Relaxed structures from a DFT study of a single Al adatom at an A step (with a square microfacet), with Si in every second site of its edge, of Al(111)

They can include metastable forms and reference structures, such as a clean host or a free molecule. Learned potentials proposed many of the starting structures, and made any amorphous part.

A clean slab (Al78Si2), relaxed in r2SCAN+rVV10 with the first 40 atoms held:
80
Lattice="11.284 0 0 0 11.6313 0 0 0 24.7" pbc="T T F"
Al 0 1.368 2
Al 2.821 1.368 2
Al 5.642 1.368 2
Al 8.463 1.368 2
Al 1.411 10.605 2.484
Al 4.231 10.605 2.484
Al 7.053 10.605 2.484
Al 9.874 10.605 2.484
Al 0 8.21 2.968
Al 2.821 8.21 2.968
Al 5.642 8.21 2.968
Al 8.463 8.21 2.968
Al 1.411 5.816 3.451
Al 4.231 5.816 3.451
Al 7.053 5.816 3.451
Al 9.874 5.816 3.451
Al 0 3.421 3.935
Al 2.821 3.421 3.935
Al 5.642 3.421 3.935
Al 8.463 3.421 3.935
Al 1.411 1.026 4.419
Al 4.231 1.026 4.419
Al 7.053 1.026 4.419
Al 9.874 1.026 4.419
Al 0 10.263 4.903
Al 2.821 10.263 4.903
Al 5.642 10.263 4.903
Al 8.463 10.263 4.903
Al 1.411 7.868 5.387
Al 4.231 7.868 5.387
Al 7.053 7.868 5.387
Al 9.874 7.868 5.387
Al 0 5.473 5.87
Al 2.821 5.473 5.87
Al 5.642 5.473 5.87
Al 8.463 5.473 5.87
Al 1.411 3.079 6.354
Al 4.231 3.079 6.354
Al 7.053 3.079 6.354
Al 9.874 3.079 6.354
Al 2.823 0.681 6.886
Al 5.64 0.681 6.886
Al 8.465 0.681 6.886
Al 11.282 0.681 6.886
Al 1.411 9.934 7.329
Al 4.231 9.935 7.327
Al 7.053 9.934 7.329
Al 9.874 9.935 7.327
Al 0 7.531 7.8
Al 2.821 7.531 7.8
Al 5.642 7.531 7.8
Al 8.463 7.531 7.8
Al 1.411 5.123 8.277
Al 4.231 5.127 8.256
Al 7.053 5.123 8.277
Al 9.874 5.127 8.256
Al 0.006 2.735 8.746
Al 2.815 2.735 8.746
Al 5.648 2.735 8.746
Al 8.457 2.735 8.746
Al 1.411 0.307 9.411
Al 4.231 0.327 9.431
Al 7.053 0.307 9.411
Al 9.874 0.327 9.431
Al 2.829 9.548 9.786
Al 5.635 9.548 9.786
Al 8.471 9.548 9.786
Al 11.277 9.548 9.786
Al 1.411 7.188 10.247
Al 7.053 7.188 10.247
Al 4.231 7.152 10.257
Al 9.874 7.152 10.257
Al 0.008 4.777 10.685
Al 2.813 4.777 10.685
Al 5.65 4.777 10.685
Al 8.455 4.777 10.685
Si 4.231 2.544 10.994
Si 9.874 2.544 10.994
Al 1.411 2.42 11.16
Al 7.053 2.42 11.16

A clean slab (Al78Si2), relaxed in PBEsol with the first 40 atoms held:
80
Lattice="11.3542 0 0 0 11.7036 0 0 0 24.8536" pbc="T T F"
Al 0 1.377 2.012
Al 2.839 1.377 2.012
Al 5.677 1.377 2.012
Al 8.516 1.377 2.012
Al 1.419 10.671 2.499
Al 4.258 10.671 2.499
Al 7.096 10.671 2.499
Al 9.935 10.671 2.499
Al 0 8.261 2.986
Al 2.839 8.261 2.986
Al 5.677 8.261 2.986
Al 8.516 8.261 2.986
Al 1.419 5.852 3.473
Al 4.258 5.852 3.473
Al 7.096 5.852 3.473
Al 9.935 5.852 3.473
Al 0 3.442 3.96
Al 2.839 3.442 3.96
Al 5.677 3.442 3.96
Al 8.516 3.442 3.96
Al 1.419 1.033 4.447
Al 4.258 1.033 4.447
Al 7.096 1.033 4.447
Al 9.935 1.033 4.447
Al 0 10.327 4.933
Al 2.839 10.327 4.933
Al 5.677 10.327 4.933
Al 8.516 10.327 4.933
Al 1.419 7.917 5.42
Al 4.258 7.917 5.42
Al 7.096 7.917 5.42
Al 9.935 7.917 5.42
Al 0 5.508 5.907
Al 2.839 5.508 5.907
Al 5.677 5.508 5.907
Al 8.516 5.508 5.907
Al 1.419 3.098 6.394
Al 4.258 3.098 6.394
Al 7.096 3.098 6.394
Al 9.935 3.098 6.394
Al 2.842 0.676 6.924
Al 5.674 0.676 6.924
Al 8.519 0.676 6.924
Al 11.351 0.676 6.924
Al 1.419 9.989 7.369
Al 4.258 9.99 7.368
Al 7.096 9.989 7.369
Al 9.935 9.99 7.368
Al 0 7.567 7.836
Al 2.838 7.567 7.836
Al 5.677 7.567 7.836
Al 8.515 7.567 7.836
Al 1.419 5.142 8.321
Al 4.258 5.145 8.3
Al 7.096 5.142 8.321
Al 9.935 5.145 8.3
Al 0.009 2.734 8.785
Al 2.829 2.734 8.785
Al 5.686 2.734 8.785
Al 8.507 2.734 8.785
Al 1.419 0.285 9.463
Al 4.258 0.309 9.5
Al 7.096 0.285 9.463
Al 9.935 0.309 9.5
Al 2.845 9.586 9.828
Al 5.671 9.586 9.828
Al 8.522 9.586 9.828
Al 11.348 9.586 9.828
Al 1.419 7.208 10.291
Al 4.258 7.171 10.301
Al 7.096 7.208 10.291
Al 9.935 7.171 10.301
Al 0.008 4.78 10.735
Al 2.83 4.78 10.735
Al 5.685 4.78 10.735
Al 8.507 4.78 10.735
Si 4.258 2.531 11.018
Si 9.935 2.531 11.018
Al 1.419 2.402 11.209
Al 7.096 2.402 11.209

A clean slab (Al78Si2), relaxed in RPBE with the first 40 atoms held:
80
Lattice="11.4993 0 0 0 11.8532 0 0 0 25.1713" pbc="T T F"
Al 0 1.395 2.038
Al 2.875 1.395 2.038
Al 5.75 1.395 2.038
Al 8.625 1.395 2.038
Al 1.437 10.807 2.531
Al 4.312 10.807 2.531
Al 7.187 10.807 2.531
Al 10.062 10.807 2.531
Al 0 8.367 3.024
Al 2.875 8.367 3.024
Al 5.75 8.367 3.024
Al 8.625 8.367 3.024
Al 1.437 5.927 3.517
Al 4.312 5.927 3.517
Al 7.187 5.927 3.517
Al 10.062 5.927 3.517
Al 0 3.486 4.01
Al 2.875 3.486 4.01
Al 5.75 3.486 4.01
Al 8.625 3.486 4.01
Al 1.437 1.046 4.503
Al 4.312 1.046 4.503
Al 7.187 1.046 4.503
Al 10.062 1.046 4.503
Al 0 10.459 4.996
Al 2.875 10.459 4.996
Al 5.75 10.459 4.996
Al 8.625 10.459 4.996
Al 1.437 8.018 5.489
Al 4.312 8.018 5.489
Al 7.187 8.018 5.489
Al 10.062 8.018 5.489
Al 0 5.578 5.982
Al 2.875 5.578 5.982
Al 5.75 5.578 5.982
Al 8.625 5.578 5.982
Al 1.437 3.138 6.475
Al 4.312 3.138 6.475
Al 7.187 3.138 6.475
Al 10.062 3.138 6.475
Al 2.878 0.682 7.009
Al 5.747 0.682 7.009
Al 8.627 0.682 7.009
Al 11.496 0.682 7.009
Al 1.437 10.115 7.457
Al 4.312 10.114 7.454
Al 7.187 10.115 7.457
Al 10.062 10.114 7.454
Al 0.001 7.657 7.927
Al 2.874 7.657 7.927
Al 5.75 7.657 7.927
Al 8.624 7.657 7.927
Al 1.437 5.197 8.422
Al 4.312 5.202 8.399
Al 7.187 5.197 8.422
Al 10.062 5.202 8.399
Al 0.009 2.757 8.897
Al 2.865 2.757 8.897
Al 5.759 2.757 8.897
Al 8.615 2.757 8.897
Al 1.437 0.278 9.586
Al 4.312 0.302 9.612
Al 7.187 0.278 9.586
Al 10.062 0.302 9.612
Al 2.882 9.697 9.937
Al 5.743 9.697 9.937
Al 8.631 9.697 9.937
Al 11.492 9.697 9.937
Al 4.312 7.248 10.421
Al 10.062 7.248 10.421
Al 1.437 7.289 10.41
Al 7.187 7.289 10.41
Al 0.009 4.829 10.862
Al 2.865 4.829 10.862
Al 5.759 4.829 10.862
Al 8.615 4.829 10.862
Si 4.312 2.552 11.156
Si 10.062 2.552 11.156
Al 1.437 2.42 11.355
Al 7.187 2.42 11.355
